Relaxed structures: In0.1875Al0.125Ga0.6875As0.8125P0.1875/In0.125Ga0.875As0.8125P0.1875 on GaAs(001)

Each layer is strained to the substrate's lattice, and an alloy is one quasirandom cell.

Bulk In0.1875Al0.125Ga0.6875As0.8125P0.1875, strained in its (001) plane (2 Al, 13 As, 11 Ga, 3 In and 3 P atoms), relaxed in r2SCAN+rVV10:
32
Lattice="7.9917 0 0 0 7.9917 0 0 0 11.4665" pbc="T T T"
Ga 4.018 7.976 0.727
Ga 7.964 7.975 0.729
Al 4.056 4.018 0.795
In 7.941 4.011 0.789
As 2.015 0.013 2.136
As 2.1 3.988 2.248
As 5.973 7.981 2.163
P 5.896 3.996 2.271
Al 2.074 1.977 3.634
Ga 5.923 2.005 3.594
Ga 2.035 6.022 3.591
Ga 5.961 5.977 3.551
As 7.982 1.92 4.931
As 7.969 6.064 4.911
P 4.014 2.003 5.038
As 4.027 5.993 5.02
Ga 4.022 0.033 6.374
Ga 4.058 3.969 6.434
Ga 7.956 7.977 6.406
In 7.929 4.004 6.467
As 5.968 0.005 7.849
As 2.012 7.913 7.753
As 2.101 4.08 7.866
P 5.889 3.985 7.955
In 2.031 1.97 9.328
Ga 5.948 2.007 9.285
Ga 2.044 6.027 9.303
Ga 5.951 5.98 9.27
As 7.881 1.922 10.747
As 7.984 6.066 10.656
As 4.011 5.991 10.774
As 4.1 2.011 10.866

A superlattice of the two layers (4 Al, 38 As, 36 Ga, 8 In and 10 P atoms), relaxed in r2SCAN:
96
Lattice="7.9917 0 0 0 7.9917 0 0 0 34.2258" pbc="T T T"
Ga 3.986 7.928 0.695
In 0.002 4.001 0.815
Al 4.012 4.059 0.803
Ga 0.037 7.973 0.775
As 5.969 0.006 2.12
P 5.895 3.988 2.234
As 2.049 7.972 2.195
As 2.112 4.01 2.314
Ga 5.959 5.981 3.519
Ga 5.908 2.008 3.579
Al 2.088 1.972 3.653
Ga 2.037 6.02 3.662
As 7.973 1.92 4.919
As 7.945 6.064 4.923
As 4.052 5.992 5.039
P 4.021 2.004 5.054
Ga 4.029 0.034 6.389
Ga 7.944 7.983 6.404
Ga 4.065 3.968 6.452
In 7.921 3.998 6.472
As 2.004 7.917 7.753
As 5.97 0.009 7.86
As 2.097 4.081 7.877
P 5.888 3.983 7.974
In 2.023 1.966 9.343
Ga 5.945 2.004 9.295
Ga 2.036 6.034 9.31
Ga 5.947 5.985 9.277
As 7.973 6.066 10.668
As 7.867 1.925 10.761
As 4.009 6.006 10.781
As 4.101 1.994 10.873
Al 4.058 4.016 12.233
Ga 4.02 7.976 12.236
Ga 7.94 7.977 12.204
In 7.916 4.014 12.271
As 1.982 0.02 13.608
As 2.11 3.971 13.665
P 5.859 4.002 13.749
As 5.981 7.975 13.691
Ga 2.017 5.995 14.998
Al 2.053 1.997 15.091
Ga 5.903 2.028 15.096
Ga 5.938 5.955 15.08
As 7.982 2.09 16.415
As 0.017 5.91 16.37
P 3.971 1.976 16.516
As 3.941 6.016 16.492
Ga 3.932 0.029 17.91
Ga 0.018 4.026 17.89
Ga 3.962 3.967 17.85
In 0.057 7.971 17.92
As 5.973 4.098 19.246
As 2.008 3.993 19.335
As 5.889 7.898 19.323
P 2.099 0.002 19.41
Ga 2.025 1.967 20.742
In 5.99 2.016 20.774
Ga 2.069 6.022 20.755
Ga 5.921 5.989 20.801
As 0.014 6.006 22.139
As 0.112 1.98 22.243
P 3.98 5.996 22.186
As 3.902 1.994 22.269
Ga 0.032 4.017 23.58
Ga 3.978 4.056 23.555
Ga 3.942 7.932 23.605
Ga 0.062 7.965 23.629
As 2.021 4.018 24.985
As 5.984 4.005 24.958
P 2.008 7.97 25
As 5.993 7.982 24.981
Ga 2.022 1.966 26.343
Ga 5.979 2.003 26.388
Ga 2.014 6.028 26.351
Ga 5.984 5.988 26.398
As 0.031 5.933 27.735
As 3.983 1.985 27.823
As 0.021 2.066 27.756
As 3.969 6.007 27.8
Ga 0.044 4.021 29.219
Ga 3.977 4.012 29.214
In 0.074 7.976 29.307
Ga 3.941 7.976 29.252
As 6.001 4.099 30.588
As 2.019 3.999 30.692
As 5.881 7.894 30.676
P 2.135 7.978 30.774
Ga 2.062 1.961 32.09
In 5.969 2.018 32.118
Ga 2.088 6.018 32.13
Ga 5.928 5.986 32.15
As 0.12 1.905 33.539
As 0.014 6.071 33.472
P 4.004 5.959 33.569
As 3.909 2.033 33.664
